Relaxed surfaces of GeSAs2 (Pmn21)

Miller indices refer to the conventional cell with roughly a = 3.6 Å, b = 10.9 Å, c = 4.5 Å. A slab's termination, or an adsorbate's site, needn't be the most stable one. Unless it was free, the lattice is the bulk crystal's, which may come from another functional.

A (010) slab (4 As, 2 Ge and 2 S atoms), relaxed in r2SCAN+rVV10 with the first 4 atoms held:
8
Lattice="3.6337 0 0 0 4.5431 0 0 0 21.8545" pbc="T T F"
As 0 2.754 9.36
As 1.817 4.423 9.35
Ge 1.817 1.69 12.263
S 0 0.105 12.572
As 1.817 0.491 6.967
As 0 2.154 6.967
S 1.817 2.383 14.583
Ge 0 3.972 14.881

A (001) slab (12 As, 6 Ge and 6 S atoms), relaxed in r2SCAN+rVV10 with the first 10 atoms held:
24
Lattice="3.6337 0 0 0 10.8571 0 0 0 28.7368" pbc="T T F"
As 0 4.223 11.493
Ge 0 9.536 12.701
As 1.817 4.234 13.162
S 0 1.011 13.387
As 1.817 6.634 13.765
Ge 1.817 1.321 14.972
As 0 6.624 15.434
S 1.817 9.846 15.659
As 0 4.223 16.036
Ge 0 9.536 17.244
As 0 3.001 7.742
S 0 0.999 8.926
As 1.817 6.346 8.978
As 1.817 3.898 9.149
Ge 1.817 1.335 10.621
As 0 6.585 10.668
S 1.817 9.847 11.079
As 1.817 4.3 17.725
S 0 1.056 17.886
As 1.817 6.705 18.342
Ge 1.817 1.2 19.493
S 1.817 9.619 19.713
As 0 6.377 19.982
Ge 0 8.764 21.078

A (031) slab (16 As, 8 Ge and 8 S atoms), relaxed in r2SCAN+rVV10 with the first 12 atoms held:
32
Lattice="3.6337 0 0 0 17.4252 0 0 0 25.3933" pbc="T T F"
Ge 1.817 2.145 10.526
Ge 0 16.147 11.177
As 1.817 11.618 11.28
As 0 8.339 11.75
As 0 12.917 12.328
S 0 4.266 12.611
S 1.817 1.229 12.778
As 1.817 9.651 12.782
Ge 1.817 5.698 13.357
Ge 0 2.276 14.008
As 1.817 15.171 14.111
As 0 11.893 14.58
S 0 14.639 7.002
S 1.817 11.624 7.306
Ge 1.817 16.048 7.711
Ge 0 12.633 8.333
As 1.817 7.898 8.493
As 0 4.76 8.876
As 0 9.269 9.47
S 0 0.721 9.776
S 1.817 15.123 9.931
As 1.817 5.897 10.001
As 0 16.474 15.158
S 0 7.742 15.289
S 1.817 4.456 15.49
Ge 1.817 9.223 15.478
As 1.817 13.204 15.63
As 1.817 1.49 16.859
Ge 0 4.998 16.967
As 0 15.6 17.459
As 0 2.562 18.113
As 1.817 16.974 18.415

A (011) slab (12 As, 6 Ge and 6 S atoms), relaxed in r2SCAN+rVV10 with the first 10 atoms held:
24
Lattice="3.6337 0 0 0 11.7693 0 0 0 26.6118" pbc="T T F"
As 0 4.959 11.141
Ge 1.817 1.871 11.28
As 1.817 8.059 12.306
As 1.817 5.613 12.677
S 1.817 11.754 12.813
As 0 8.695 13.85
S 0 2.727 14.128
Ge 0 0.311 14.395
As 0 6.713 15.332
Ge 1.817 3.625 15.471
As 0 2.45 8.028
As 1.817 6.033 7.967
S 1.817 9.658 8.205
As 1.817 3.796 9.039
As 0 6.822 9.476
Ge 0 9.675 9.691
S 0 0.943 9.84
As 1.817 10.015 16.538
S 1.817 1.472 16.704
As 1.817 7.533 16.792
S 0 4.604 18.042
As 0 10.303 18.18
Ge 0 1.223 18.285
Ge 1.817 5.827 18.95
